Relaxed structures from a DFT study of Cu on Si's site at the Si core of the basal 90° Shockley partial in SiC (P63mc)

They can include metastable forms and reference structures, such as a clean host or a free molecule. Learned potentials proposed many of the starting structures, and made any amorphous part.

The defect in the dipole's cell (C448CuSi447, charge -1, net moment 2 μB), relaxed in r2SCAN:
896
Lattice="19.5527 -20.1928 -1.5565 17.7566 20.1928 1.5522 0 0 12.3107" pbc="T T T"
Si 8.973 -2.385 -0.185
C 14.153 -10.428 -0.098
C 8.887 -5.502 -0.064
C 17.581 -17.97 -0.014
Si 19.373 -17.346 -0.011
C 19.461 -15.46 -0.014
Si 15.943 -14.794 -0.01
Si 21.245 -14.826 -0.012
C 15.979 -12.913 -0.009
C 21.292 -12.925 -0.015
Si 14.219 -12.265 -0.004
Si 19.516 -12.292 -0.007
Si 24.854 -12.31 -0.02
C 19.539 -10.4 -0.019
C 24.869 -10.398 -0.014
Si 12.435 -9.778 -0.012
Si 17.739 -9.784 0.006
Si 23.084 -9.757 -0.012
Si 28.433 -9.76 -0.016
C 12.4 -7.906 -0.024
C 17.714 -7.882 -0.007
C 23.076 -7.846 -0.009
C 28.442 -7.831 -0.009
Si 8.883 -7.352 -0.036
Si 14.162 -7.267 -0.004
Si 19.478 -7.249 -0.007
Si 24.855 -7.199 -0.008
Si 30.234 -7.205 -0.017
C 14.115 -5.38 -0.025
C 19.433 -5.353 -0.008
C 24.828 -5.286 -0.003
C 30.26 -5.289 -0.021
Si 10.644 -4.885 -0.02
Si 5.408 -4.813 -0.022
Si 15.867 -4.749 -0.006
Si 21.196 -4.71 -0.009
Si 32.081 -4.689 -0.011
Si 26.617 -4.618 0.031
C 10.651 -3.052 -0.01
C 5.489 -2.926 -0.019
C 15.771 -2.852 0
C 21.084 -2.812 -0.011
C 32.164 -2.785 -0.016
Si 13.986 -2.253 0.001
Si 3.79 -2.239 0.01
Si 19.263 -2.199 -0.006
Si 24.639 -2.116 0.012
Si 30.375 -2.107 -0.028
C 13.783 -0.362 0.026
C 19.055 -0.311 -0.003
C 36.012 -0.306 -0.006
C 26.563 -2.684 0.092
C 4.054 -0.347 0.071
Si 5.932 0.243 0.122
Si 11.99 0.23 0.07
Si 27.17 0.537 0.372
Si 9.405 0.205 1.201
C 8.07 -3.027 1.362
Si 25.078 0.535 1.404
C 8.968 2.097 1.413
C 20.234 -17.985 1.533
C 22.123 -15.469 1.529
C 16.812 -15.44 1.527
Si 23.921 -14.851 1.522
Si 18.596 -14.82 1.528
C 13.33 -12.884 1.529
C 18.648 -12.948 1.527
C 23.958 -12.94 1.521
Si 16.879 -12.287 1.529
Si 22.18 -12.297 1.526
C 16.98 -10.478 1.53
C 11.547 -10.405 1.525
C 22.197 -10.397 1.527
C 27.542 -10.408 1.523
Si 9.777 -9.805 1.523
Si 20.408 -9.768 1.529
Si 25.761 -9.755 1.525
Cu 15.147 -9.747 1.527
C 9.761 -7.939 1.51
C 20.39 -7.865 1.529
C 15.017 -7.772 1.521
C 25.762 -7.832 1.53
Si 11.531 -7.322 1.525
Si 16.792 -7.27 1.528
Si 22.162 -7.229 1.53
Si 27.547 -7.188 1.535
C 6.255 -5.456 1.515
C 11.505 -5.458 1.528
C 16.771 -5.364 1.531
C 22.117 -5.332 1.531
C 27.556 -5.268 1.547
Si 8.029 -4.877 1.457
Si 13.241 -4.782 1.528
Si 18.52 -4.728 1.531
Si 23.888 -4.677 1.534
Si 29.384 -4.656 1.533
C 2.888 -2.872 1.541
C 13.164 -2.888 1.541
C 18.412 -2.83 1.534
C 23.774 -2.782 1.536
C 29.455 -2.759 1.533
Si 6.372 -2.358 1.526
Si 11.395 -2.309 1.525
Si 16.608 -2.217 1.541
Si 21.935 -2.177 1.533
Si 33.118 -2.174 1.527
C 21.691 -0.293 1.53
C 33.362 -0.283 1.501
Si 19.892 0.328 1.54
Si 35.163 0.335 1.524
Si 29.927 0.395 1.524
C 14.382 2.181 1.549
C 19.725 2.221 1.541
Si 5.182 2.797 1.544
Si 10.753 2.758 1.515
Si 16.154 2.822 1.545
Si 21.469 2.865 1.54
Si 31.86 2.895 1.545
C 5.251 4.697 1.535
C 10.688 4.662 1.53
C 16.068 4.714 1.542
C 21.397 4.75 1.545
C 31.923 4.776 1.543
Si 7.057 5.309 1.508
Si 12.47 5.317 1.539
Si 17.839 5.355 1.542
Si 28.43 5.461 1.549
C 7.08 7.23 1.526
C 12.445 7.228 1.54
C 17.798 7.251 1.543
C 23.119 7.283 1.547
C 28.428 7.324 1.544
Si 10.655 7.855 1.538
Si 16.014 7.87 1.543
Si 21.343 7.887 1.544
Si 26.655 7.918 1.548
C 10.659 9.773 1.542
C 16.007 9.765 1.544
C 21.328 9.765 1.542
C 26.641 9.779 1.538
Si 14.23 10.402 1.544
Si 19.558 10.396 1.543
Si 24.868 10.384 1.54
C 14.251 12.308 1.547
C 19.571 12.286 1.544
C 24.863 12.252 1.534
Si 16.04 12.929 1.546
Si 21.347 12.898 1.542
C 16.096 14.823 1.549
C 21.388 14.78 1.543
Si 17.892 15.449 1.549
Si 27.661 -2.092 1.608
C 11.153 -0.417 1.592
C 1.345 -0.32 1.551
C 16.391 -0.328 1.558
Si 3.152 0.302 1.567
Si 14.569 0.286 1.582
C 3.355 2.193 1.551
C 30.084 2.287 1.559
C 24.911 2.387 1.552
Si 26.664 2.992 1.602
C 26.666 4.847 1.574
Si 23.148 5.404 1.551
C 18.005 17.344 1.555
Si 16.257 17.993 1.552
C 28.156 -0.24 1.738
C 6.744 -0.522 1.758
C 8.275 -0.525 2.471
Si 8.807 -2.357 2.905
Si 8.882 -7.339 3.045
Si 14.165 -7.271 3.05
C 8.876 -5.478 3.02
Si 10.618 -4.83 3.049
Si 24.68 -2.12 3.044
C 30.821 -0.25 3.015
C 24.409 -0.237 3.001
Si 22.553 0.359 3.049
Si 7.942 2.72 2.971
C 7.955 4.643 3.026
C 17.577 -17.969 3.067
Si 19.369 -17.346 3.072
C 19.458 -15.46 3.071
Si 15.954 -14.782 3.067
Si 21.243 -14.825 3.067
C 15.986 -12.908 3.068
C 21.29 -12.925 3.067
Si 14.222 -12.27 3.063
Si 19.515 -12.292 3.062
Si 24.856 -12.312 3.058
C 19.54 -10.4 3.077
C 24.87 -10.399 3.064
Si 12.44 -9.785 3.06
Si 17.74 -9.786 3.053
Si 23.085 -9.758 3.066
Si 28.433 -9.76 3.064
C 12.407 -7.918 3.061
C 17.713 -7.883 3.063
C 23.076 -7.846 3.068
C 28.442 -7.83 3.074
Si 19.477 -7.25 3.065
Si 24.856 -7.2 3.068
Si 30.234 -7.205 3.076
C 14.119 -5.383 3.077
C 19.432 -5.355 3.07
C 24.831 -5.289 3.069
C 30.262 -5.289 3.084
Si 5.409 -4.819 3.064
Si 15.867 -4.747 3.068
Si 21.194 -4.712 3.07
Si 32.087 -4.697 3.074
Si 26.62 -4.621 3.076
C 5.495 -2.94 3.072
C 10.573 -2.932 3.056
C 15.768 -2.848 3.077
C 21.078 -2.817 3.071
C 32.183 -2.803 3.079
C 26.571 -2.688 3.079
Si 3.785 -2.248 3.08
Si 13.977 -2.246 3.085
Si 19.26 -2.2 3.073
Si 30.413 -2.111 3.07
C 3.972 -0.351 3.11
C 13.698 -0.361 3.14
C 19.045 -0.314 3.072
C 36.002 -0.305 3.075
Si 5.765 0.241 3.146
Si 0.505 0.319 3.093
Si 17.245 0.311 3.085
Si 32.565 0.361 3.052
C 6.069 2.131 3.067
C 11.662 2.123 3.086
C 17.07 2.206 3.082
C 22.354 2.247 3.081
C 32.712 2.252 3.077
C 27.527 2.376 3.149
Si 2.488 2.829 3.093
Si 13.453 2.783 3.089
Si 18.825 2.843 3.078
Si 24.071 2.93 3.101
Si 34.488 2.87 3.077
Si 29.279 3.001 3.093
C 13.377 4.683 3.08
C 18.741 4.731 3.08
C 24.031 4.801 3.101
C 29.302 4.851 3.083
Si 9.759 5.28 3.064
Si 15.158 5.336 3.082
Si 20.501 5.374 3.082
Si 25.785 5.447 3.107
Si 31.075 5.44 3.082
C 9.76 7.209 3.075
C 15.123 7.24 3.082
C 20.463 7.262 3.082
C 25.77 7.312 3.091
Si 7.979 7.864 3.069
Si 13.334 7.861 3.081
Si 18.684 7.878 3.081
Si 23.996 7.904 3.086
Si 29.32 7.927 3.082
C 13.332 9.768 3.083
C 18.672 9.765 3.082
C 23.982 9.771 3.079
Si 11.553 10.42 3.081
Si 16.899 10.399 3.082
Si 22.212 10.39 3.081
C 11.569 12.343 3.085
C 16.918 12.297 3.084
C 22.215 12.27 3.08
Si 18.699 12.917 3.084
Si 23.99 12.868 3.073
Si 13.366 12.951 3.084
C 18.753 14.807 3.087
C 13.412 14.851 3.085
Si 20.539 15.426 3.084
Si 15.222 15.466 3.087
C 15.329 17.364 3.089
Si 18.912 17.978 3.095
C 14.159 -10.436 3.152
Si 11.82 0.221 3.187
Si 27.876 0.564 3.444
Si 8.338 0.214 4.293
C 8.055 -3.005 4.496
Si 29.971 0.54 4.472
C 8.796 2.083 4.502
C 20.233 -17.983 4.609
Si 22.038 -17.36 4.611
C 22.122 -15.467 4.605
C 16.807 -15.44 4.607
Si 18.585 -14.811 4.606
Si 23.92 -14.849 4.597
C 13.323 -12.899 4.61
C 18.627 -12.916 4.606
C 23.958 -12.939 4.598
Si 16.857 -12.28 4.603
Si 22.181 -12.295 4.603
C 11.539 -10.407 4.606
C 16.864 -10.399 4.608
C 22.2 -10.395 4.608
C 27.541 -10.409 4.6
Si 9.771 -9.806 4.6
Si 15.088 -9.768 4.598
Si 20.414 -9.764 4.607
Si 25.761 -9.754 4.603
C 9.76 -7.942 4.585
C 15.057 -7.884 4.601
C 20.392 -7.861 4.606
C 25.761 -7.83 4.608
Si 11.527 -7.32 4.588
Si 16.818 -7.262 4.598
Si 22.166 -7.225 4.606
Si 27.543 -7.178 4.613
C 6.255 -5.462 4.597
C 11.502 -5.452 4.584
C 16.768 -5.371 4.607
C 22.124 -5.326 4.608
C 27.534 -5.244 4.626
Si 8.02 -4.868 4.556
Si 13.243 -4.788 4.606
Si 18.521 -4.73 4.608
Si 23.9 -4.67 4.607
Si 29.338 -4.604 4.609
C 2.891 -2.867 4.621
C 13.176 -2.906 4.616
C 18.409 -2.833 4.612
C 23.808 -2.766 4.599
C 29.337 -2.631 4.605
Si 11.412 -2.36 4.627
Si 6.375 -2.299 4.608
Si 16.609 -2.217 4.616
Si 21.947 -2.174 4.602
Si 33.128 -2.175 4.609
C 1.36 -0.32 4.641
C 16.404 -0.329 4.624
C 21.692 -0.293 4.579
C 33.362 -0.285 4.607
Si 14.595 0.288 4.64
Si 19.89 0.327 4.601
Si 35.16 0.336 4.618
Si 25.118 0.387 4.6
C 3.369 2.187 4.635
C 14.398 2.183 4.623
C 19.72 2.221 4.616
C 24.958 2.285 4.632
C 30.142 2.389 4.622
Si 10.683 2.686 4.598
Si 5.202 2.782 4.628
Si 16.162 2.825 4.62
Si 21.462 2.865 4.617
Si 31.894 2.937 4.617
C 10.655 4.621 4.61
C 5.258 4.687 4.616
C 16.073 4.715 4.619
C 21.394 4.751 4.621
C 26.664 4.834 4.649
C 31.943 4.805 4.619
Si 7.064 5.295 4.588
Si 12.453 5.297 4.616
Si 17.841 5.357 4.62
Si 23.142 5.417 4.627
Si 28.43 5.451 4.631
C 7.083 7.222 4.604
C 12.436 7.217 4.618
C 17.8 7.252 4.62
C 23.115 7.291 4.624
C 28.428 7.318 4.622
Si 10.653 7.855 4.614
Si 16.015 7.871 4.62
Si 21.341 7.89 4.622
Si 26.656 7.917 4.626
C 10.659 9.774 4.619
C 16.007 9.765 4.621
C 21.326 9.767 4.62
C 26.641 9.777 4.615
Si 14.23 10.405 4.621
Si 19.557 10.396 4.621
Si 24.869 10.385 4.617
C 14.251 12.311 4.623
C 19.57 12.286 4.622
C 24.864 12.256 4.612
Si 16.04 12.93 4.623
Si 21.346 12.897 4.62
C 16.095 14.824 4.625
C 21.387 14.778 4.621
Si 17.892 15.45 4.626
C 18.004 17.347 4.632
Si 16.253 17.994 4.63
Si 27.378 -2.064 4.674
C 6.592 -0.402 4.687
Si 3.18 0.297 4.667
Si 26.67 2.974 4.676
C 11.022 -0.53 4.837
C 26.893 -0.233 4.799
C 9.48 -0.552 5.513
Si 8.972 -2.385 5.97
C 17.581 -17.968 6.142
Si 19.372 -17.343 6.147
C 19.458 -15.452 6.146
Si 15.941 -14.794 6.144
Si 21.244 -14.824 6.144
C 15.972 -12.906 6.145
C 21.287 -12.922 6.143
Si 14.207 -12.271 6.141
Si 19.512 -12.288 6.142
Si 24.855 -12.309 6.136
C 14.206 -10.399 6.15
C 19.525 -10.397 6.145
C 24.87 -10.398 6.143
Si 12.431 -9.789 6.138
Si 17.742 -9.767 6.141
Si 23.086 -9.756 6.145
Si 28.434 -9.76 6.14
C 12.409 -7.913 6.136
C 17.719 -7.872 6.143
C 23.076 -7.845 6.146
C 28.442 -7.831 6.147
Si 8.882 -7.352 6.12
Si 14.171 -7.282 6.138
Si 19.486 -7.244 6.144
Si 24.856 -7.198 6.147
Si 30.234 -7.205 6.139
C 8.885 -5.502 6.093
C 14.125 -5.401 6.147
C 19.434 -5.351 6.147
C 30.26 -5.289 6.135
Si 10.642 -4.885 6.136
Si 5.408 -4.813 6.134
Si 15.871 -4.75 6.147
Si 21.198 -4.708 6.146
Si 32.081 -4.689 6.144
C 10.649 -3.052 6.146
C 5.489 -2.926 6.136
C 21.084 -2.811 6.144
C 32.164 -2.785 6.139
Si 19.263 -2.199 6.149
Si 30.375 -2.107 6.127
C 24.232 -0.261 6.104
C 30.643 -0.217 6.079
Si 22.488 0.35 6.129
Si 32.498 0.371 6.125
C 11.689 2.124 6.141
Si 7.953 2.724 6.09
C 7.959 4.646 6.125
Si 9.76 5.284 6.144
Si 7.979 7.864 6.147
C 24.829 -5.286 6.152
Si 26.617 -4.618 6.187
C 15.771 -2.855 6.155
C 26.563 -2.684 6.247
Si 13.986 -2.251 6.159
Si 3.789 -2.239 6.166
Si 24.64 -2.116 6.167
C 13.784 -0.361 6.183
C 4.054 -0.347 6.226
C 19.055 -0.312 6.152
C 36.012 -0.306 6.15
Si 11.99 0.231 6.226
Si 0.5 0.321 6.168
Si 17.24 0.311 6.165
C 6.1 2.14 6.184
C 17.068 2.205 6.162
C 22.345 2.246 6.152
C 32.7 2.254 6.156
C 27.515 2.353 6.227
Si 13.466 2.796 6.152
Si 18.825 2.841 6.159
Si 24.066 2.934 6.155
Si 29.269 2.947 6.176
Si 34.483 2.867 6.159
C 13.382 4.69 6.155
C 18.741 4.729 6.159
C 24.028 4.803 6.159
C 29.293 4.817 6.169
Si 15.161 5.339 6.156
Si 20.502 5.372 6.16
Si 25.785 5.444 6.181
Si 31.066 5.424 6.161
C 9.761 7.212 6.152
C 15.124 7.241 6.158
C 20.463 7.262 6.16
C 25.77 7.31 6.167
Si 13.335 7.86 6.156
Si 18.684 7.878 6.16
Si 23.996 7.904 6.163
Si 29.316 7.925 6.158
C 13.334 9.766 6.158
C 18.671 9.765 6.16
C 23.982 9.77 6.157
Si 11.556 10.415 6.159
Si 16.898 10.399 6.16
Si 22.211 10.39 6.158
C 11.574 12.332 6.163
C 16.918 12.297 6.162
C 22.215 12.269 6.158
Si 13.369 12.948 6.164
Si 18.699 12.918 6.161
Si 23.991 12.865 6.152
C 13.417 14.847 6.167
C 18.753 14.808 6.164
Si 20.539 15.429 6.163
Si 15.225 15.465 6.166
C 15.335 17.362 6.169
Si 18.913 17.979 6.175
Si 5.932 0.243 6.278
Si 27.17 0.537 6.527
Si 9.405 0.205 7.357
C 8.069 -3.027 7.518
Si 8.027 -4.876 7.612
Si 25.078 0.535 7.559
C 8.968 2.097 7.568
C 20.234 -17.983 7.689
C 22.122 -15.467 7.685
C 16.808 -15.434 7.683
Si 23.921 -14.851 7.677
Si 18.586 -14.807 7.683
C 13.328 -12.882 7.684
C 18.625 -12.913 7.683
C 23.956 -12.939 7.677
Si 16.856 -12.279 7.683
Si 22.179 -12.295 7.681
C 11.548 -10.408 7.681
C 16.863 -10.396 7.683
C 22.194 -10.395 7.683
C 27.543 -10.408 7.678
Si 9.773 -9.806 7.678
Si 15.085 -9.773 7.682
Si 20.407 -9.763 7.684
Si 25.762 -9.754 7.68
C 9.762 -7.941 7.666
C 15.061 -7.889 7.68
C 20.391 -7.862 7.685
C 25.763 -7.831 7.685
Si 11.53 -7.324 7.68
Si 16.822 -7.258 7.684
Si 22.164 -7.227 7.685
Si 27.548 -7.187 7.69
C 6.253 -5.456 7.67
C 11.505 -5.46 7.683
C 16.77 -5.37 7.686
C 22.117 -5.331 7.687
C 27.557 -5.268 7.702
Si 13.24 -4.785 7.683
Si 18.523 -4.728 7.687
Si 23.889 -4.677 7.689
Si 29.384 -4.655 7.688
C 2.888 -2.872 7.697
C 13.164 -2.891 7.696
C 18.411 -2.832 7.689
C 23.774 -2.781 7.691
C 29.455 -2.759 7.689
Si 6.371 -2.358 7.681
Si 11.394 -2.309 7.681
Si 16.607 -2.218 7.696
Si 21.936 -2.176 7.688
Si 33.118 -2.174 7.683
C 11.154 -0.417 7.747
C 1.345 -0.32 7.707
C 16.391 -0.329 7.713
C 21.691 -0.293 7.685
C 33.362 -0.283 7.656
Si 3.152 0.302 7.723
Si 14.57 0.288 7.737
Si 19.892 0.327 7.695
Si 35.163 0.336 7.68
Si 29.927 0.395 7.68
C 3.355 2.192 7.707
C 14.383 2.182 7.705
C 19.725 2.221 7.697
C 30.084 2.287 7.714
C 24.911 2.386 7.707
Si 5.183 2.797 7.7
Si 10.753 2.759 7.67
Si 16.154 2.823 7.7
Si 21.469 2.865 7.695
Si 31.86 2.894 7.7
C 5.251 4.697 7.691
C 10.689 4.662 7.686
C 16.068 4.714 7.697
C 21.396 4.75 7.7
C 26.666 4.847 7.729
C 31.923 4.776 7.7
Si 7.057 5.309 7.664
Si 12.47 5.317 7.694
Si 17.839 5.356 7.698
Si 23.148 5.404 7.706
Si 28.429 5.46 7.703
C 7.08 7.23 7.682
C 12.445 7.228 7.696
C 17.798 7.251 7.698
C 23.118 7.283 7.702
C 28.426 7.323 7.698
Si 10.655 7.855 7.693
Si 16.014 7.87 7.698
Si 21.343 7.887 7.699
Si 26.653 7.917 7.703
C 10.659 9.773 7.697
C 16.007 9.765 7.699
C 21.327 9.765 7.697
C 26.639 9.778 7.695
Si 14.23 10.402 7.699
Si 19.558 10.396 7.698
Si 24.866 10.384 7.696
C 14.251 12.308 7.702
C 19.57 12.286 7.699
C 24.862 12.251 7.691
Si 16.04 12.929 7.702
Si 21.346 12.898 7.697
C 16.096 14.823 7.704
C 21.388 14.78 7.698
Si 17.892 15.449 7.705
C 18.005 17.344 7.711
Si 16.257 17.993 7.708
Si 27.661 -2.092 7.763
Si 26.663 2.992 7.758
C 6.743 -0.522 7.913
C 28.156 -0.24 7.893
C 8.275 -0.525 8.626
Si 8.806 -2.357 9.06
Si 7.942 2.72 9.127
C 17.577 -17.967 9.221
Si 19.368 -17.342 9.225
C 19.455 -15.45 9.222
Si 15.952 -14.78 9.224
Si 21.242 -14.822 9.222
C 15.979 -12.898 9.223
C 21.285 -12.921 9.22
Si 14.21 -12.273 9.227
Si 19.511 -12.288 9.224
Si 24.857 -12.311 9.213
C 14.208 -10.401 9.215
C 19.523 -10.397 9.222
C 24.871 -10.399 9.218
Si 12.433 -9.793 9.222
Si 17.74 -9.768 9.227
Si 23.086 -9.757 9.22
Si 28.434 -9.76 9.22
C 12.415 -7.923 9.214
C 17.718 -7.874 9.224
C 23.077 -7.845 9.223
C 28.442 -7.83 9.229
Si 8.881 -7.339 9.199
Si 14.173 -7.282 9.221
Si 19.485 -7.245 9.225
Si 24.857 -7.2 9.224
Si 30.234 -7.205 9.231
C 8.874 -5.478 9.174
C 14.128 -5.401 9.217
C 19.433 -5.352 9.226
C 24.831 -5.289 9.225
C 30.262 -5.289 9.24
Si 5.408 -4.818 9.22
Si 10.615 -4.83 9.203
Si 15.871 -4.748 9.227
Si 21.195 -4.71 9.226
Si 32.087 -4.697 9.23
Si 26.62 -4.621 9.231
C 5.495 -2.94 9.228
C 10.571 -2.933 9.21
C 15.768 -2.85 9.232
C 21.078 -2.816 9.226
C 32.183 -2.803 9.234
C 26.571 -2.688 9.234
Si 3.785 -2.249 9.236
Si 13.977 -2.243 9.238
Si 19.26 -2.201 9.229
Si 24.681 -2.12 9.2
Si 30.413 -2.111 9.226
C 19.045 -0.315 9.228
C 36.002 -0.304 9.231
C 24.409 -0.237 9.156
C 30.821 -0.25 9.17
Si 0.505 0.32 9.249
Si 17.246 0.311 9.24
Si 22.553 0.359 9.204
Si 32.565 0.361 9.208
C 6.069 2.131 9.222
C 11.662 2.123 9.241
C 17.07 2.206 9.237
C 22.354 2.247 9.236
C 32.712 2.252 9.232
Si 2.488 2.83 9.248
Si 13.454 2.784 9.244
Si 18.825 2.843 9.234
Si 34.487 2.871 9.232
Si 29.279 3 9.249
C 7.956 4.643 9.181
C 13.378 4.683 9.235
C 18.741 4.731 9.236
C 29.301 4.851 9.238
Si 9.759 5.28 9.22
Si 15.158 5.336 9.237
Si 20.501 5.374 9.238
Si 31.073 5.439 9.238
C 9.76 7.209 9.23
C 15.123 7.24 9.237
C 20.463 7.262 9.238
C 25.769 7.311 9.246
Si 7.979 7.864 9.225
Si 13.334 7.861 9.237
Si 18.684 7.878 9.237
Si 23.995 7.904 9.241
Si 29.313 7.922 9.237
C 13.333 9.768 9.238
C 18.672 9.765 9.237
C 23.979 9.77 9.235
Si 11.554 10.42 9.237
Si 16.899 10.399 9.238
Si 22.21 10.39 9.236
C 11.569 12.344 9.24
C 16.918 12.297 9.24
C 22.214 12.27 9.235
Si 18.699 12.917 9.239
Si 23.989 12.868 9.228
Si 13.366 12.951 9.239
C 18.753 14.806 9.242
C 13.412 14.851 9.241
Si 20.539 15.426 9.24
Si 15.222 15.466 9.243
C 15.329 17.364 9.244
C 3.972 -0.351 9.265
C 13.699 -0.36 9.293
Si 5.765 0.241 9.301
Si 11.82 0.222 9.342
C 27.527 2.377 9.304
Si 24.071 2.93 9.256
C 24.031 4.801 9.256
Si 25.784 5.446 9.263
Si 18.912 17.978 9.25
Si 27.876 0.565 9.599
Si 8.338 0.214 10.448
Si 29.971 0.541 10.628
C 9.76 -7.942 10.737
Si 11.526 -7.319 10.744
C 11.501 -5.452 10.733
Si 8.02 -4.868 10.711
C 8.056 -3.005 10.651
C 21.692 -0.293 10.735
C 8.796 2.083 10.658
Si 7.064 5.295 10.743
C 20.233 -17.983 10.761
Si 22.038 -17.36 10.765
C 22.122 -15.467 10.758
C 16.807 -15.439 10.761
Si 18.585 -14.81 10.764
Si 23.92 -14.849 10.752
C 13.323 -12.896 10.761
C 18.626 -12.916 10.762
C 23.958 -12.939 10.751
Si 16.856 -12.279 10.768
Si 22.181 -12.295 10.758
C 11.537 -10.406 10.754
C 16.863 -10.398 10.762
C 22.199 -10.395 10.757
C 27.541 -10.409 10.755
Si 9.77 -9.806 10.751
Si 15.086 -9.766 10.767
Si 20.413 -9.764 10.761
Si 25.761 -9.754 10.758
C 15.056 -7.883 10.76
C 20.392 -7.861 10.763
C 25.761 -7.83 10.763
Si 16.818 -7.261 10.769
Si 22.165 -7.225 10.763
Si 27.543 -7.178 10.768
C 6.255 -5.462 10.752
C 16.768 -5.37 10.765
C 22.124 -5.326 10.764
C 27.534 -5.244 10.781
Si 13.242 -4.787 10.753
Si 18.521 -4.729 10.767
Si 23.9 -4.67 10.762
Si 29.338 -4.604 10.765
C 2.891 -2.867 10.776
C 13.176 -2.905 10.763
C 18.409 -2.833 10.768
C 23.808 -2.766 10.754
C 29.337 -2.631 10.761
Si 11.412 -2.36 10.779
Si 6.376 -2.299 10.764
Si 16.608 -2.217 10.772
Si 21.947 -2.174 10.758
Si 33.128 -2.175 10.765
Si 27.378 -2.064 10.829
C 6.592 -0.402 10.843
C 1.361 -0.32 10.796
C 16.404 -0.329 10.778
C 33.362 -0.284 10.762
Si 3.18 0.297 10.822
Si 14.595 0.288 10.795
Si 19.89 0.327 10.757
Si 35.16 0.337 10.773
Si 25.118 0.387 10.755
C 3.369 2.187 10.789
C 14.398 2.183 10.778
C 19.72 2.221 10.771
C 24.958 2.285 10.788
C 30.142 2.39 10.777
Si 10.684 2.686 10.754
Si 5.203 2.782 10.783
Si 16.162 2.825 10.776
Si 21.462 2.865 10.772
Si 31.894 2.937 10.773
Si 26.67 2.974 10.831
C 10.655 4.621 10.765
C 5.258 4.687 10.77
C 16.073 4.715 10.775
C 21.394 4.751 10.776
C 26.663 4.834 10.805
C 31.943 4.806 10.774
Si 12.453 5.297 10.771
Si 17.841 5.357 10.775
Si 23.142 5.417 10.783
Si 28.429 5.45 10.787
C 7.083 7.223 10.759
C 12.437 7.217 10.773
C 17.8 7.252 10.776
C 23.115 7.291 10.78
C 28.426 7.317 10.779
Si 10.653 7.855 10.77
Si 16.015 7.871 10.775
Si 21.34 7.89 10.777
Si 26.654 7.916 10.782
C 10.659 9.774 10.774
C 16.007 9.765 10.776
C 21.326 9.767 10.775
C 26.638 9.776 10.769
Si 14.23 10.405 10.776
Si 19.557 10.396 10.776
Si 24.867 10.385 10.771
C 14.251 12.311 10.778
C 19.57 12.286 10.777
C 24.863 12.256 10.766
Si 16.04 12.93 10.779
Si 21.345 12.897 10.775
C 16.095 14.824 10.781
C 21.387 14.778 10.777
Si 17.892 15.45 10.782
C 18.004 17.347 10.788
Si 16.253 17.994 10.785
C 11.021 -0.53 10.991
C 26.893 -0.233 10.955
C 9.48 -0.552 11.669
C 30.643 -0.217 12.235
Si 7.953 2.724 12.246
C 24.232 -0.261 12.259
Si 0.5 0.321 12.322
Si 17.24 0.311 12.321
Si 22.488 0.35 12.285
Si 32.498 0.371 12.28
C 6.1 2.14 12.339
C 11.689 2.124 12.297
C 17.068 2.205 12.317
C 22.345 2.246 12.307
C 32.7 2.254 12.311
Si 13.466 2.795 12.308
Si 18.825 2.841 12.314
Si 24.066 2.934 12.31
Si 29.27 2.948 12.332
Si 34.483 2.867 12.314
C 7.959 4.646 12.281
C 13.382 4.69 12.311
C 18.741 4.729 12.314
C 24.028 4.803 12.314
C 29.294 4.818 12.325
Si 9.76 5.284 12.3
Si 15.161 5.339 12.312
Si 20.502 5.372 12.316
Si 25.785 5.444 12.337
Si 31.066 5.425 12.315
C 9.761 7.212 12.307
C 15.124 7.241 12.313
C 20.463 7.262 12.316
C 25.77 7.311 12.323
Si 7.979 7.864 12.302
Si 13.335 7.86 12.311
Si 18.684 7.878 12.315
Si 23.996 7.904 12.318
Si 29.316 7.926 12.317
C 13.334 9.765 12.313
C 18.671 9.765 12.315
C 23.982 9.77 12.312
Si 11.556 10.415 12.314
Si 16.898 10.399 12.316
Si 22.211 10.39 12.314
C 11.574 12.332 12.318
C 16.918 12.297 12.317
C 22.215 12.269 12.313
Si 13.369 12.948 12.319
Si 18.699 12.918 12.317
Si 23.991 12.865 12.308
C 13.417 14.847 12.323
C 18.753 14.808 12.319
Si 20.539 15.429 12.318
Si 15.225 15.465 12.321
C 15.335 17.362 12.325
Si 18.913 17.979 12.33
C 27.515 2.353 12.383
